Relaxed structures: Cs2TaBr2I4

Films of Cs2TaBr2I4 with (110) faces were cut to different thicknesses. Each has the bulk's composition, and bare surfaces. Indices refer to the conventional cell of the ordered crystal (C2/m). On the tetragonal axes of the simpler crystal in which Br and I aren't told apart, (110) is of the type {101}. The in-plane lattice was held at the bulk's, and all atoms relaxed.

The (110) surface of Cs2TaBr2I4 (C2/m), 6.4 Å film, relaxed in PBEsol:
9
Lattice="7.8526 0.0003 0 -3.7907 6.8772 0 0 0 16.2156" pbc="T T F"
I 3.871 2.396 6.461
I -2.001 5.776 6.451
Cs -0.056 2.364 6.731
Br 2.097 5.707 6.705
Ta 3.927 4.639 8.108
Cs 3.847 0.036 9.485
Br 5.756 3.571 9.51
I 7.773 0.004 9.755
I 2.002 3.501 9.764

The (110) surface of Cs2TaBr2I4 (C2/m), 12.9 Å film, relaxed in PBEsol:
18
Lattice="7.8526 0.0003 0 -3.7907 6.8772 0 0 0 22.6594" pbc="T T F"
I 3.923 2.361 6.454
I -1.938 5.74 6.451
Cs -0.017 2.332 6.71
Br 2.146 5.685 6.702
Ta 3.976 4.608 8.089
Br 5.779 3.546 9.526
Cs 3.872 0.028 9.619
I 2.038 3.474 9.74
I 4.03 6.855 9.737
I 5.544 1.325 12.919
I -0.239 4.822 12.922
Cs 3.71 4.771 13.04
Br 1.803 1.253 13.133
Ta 3.606 0.192 14.57
Cs -0.253 2.467 15.95
Br 1.646 5.991 15.958
I 3.659 2.439 16.205
I -2.123 5.937 16.208

The (110) surface of Cs2TaBr2I4 (C2/m), 19.3 Å film, relaxed in PBEsol:
27
Lattice="7.8526 0.0003 0 -3.7907 6.8772 0 0 0 29.1032" pbc="T T F"
I 3.943 2.348 6.445
I -1.919 5.728 6.442
Cs 0.002 2.32 6.702
Br 2.164 5.673 6.693
Ta 3.995 4.596 8.078
Br 5.798 3.535 9.518
Cs 3.893 0.015 9.626
I 2.058 3.46 9.729
I 4.05 6.843 9.725
I 5.606 1.29 12.92
I -0.18 4.783 12.923
Cs 3.759 4.741 13.016
Br 1.851 1.223 13.123
Ta 3.656 0.161 14.552
Br 1.669 5.976 15.98
Cs -0.239 2.458 16.087
I 3.7 2.416 16.18
I -2.085 5.909 16.184
I 7.323 0.357 19.378
I 1.463 3.739 19.374
Cs 3.418 0.307 19.478
Br 5.575 3.665 19.586
Ta -0.474 2.604 21.025
Br 1.357 1.526 22.41
Cs 3.518 4.879 22.401
I 5.44 1.471 22.662
I -0.422 4.851 22.658
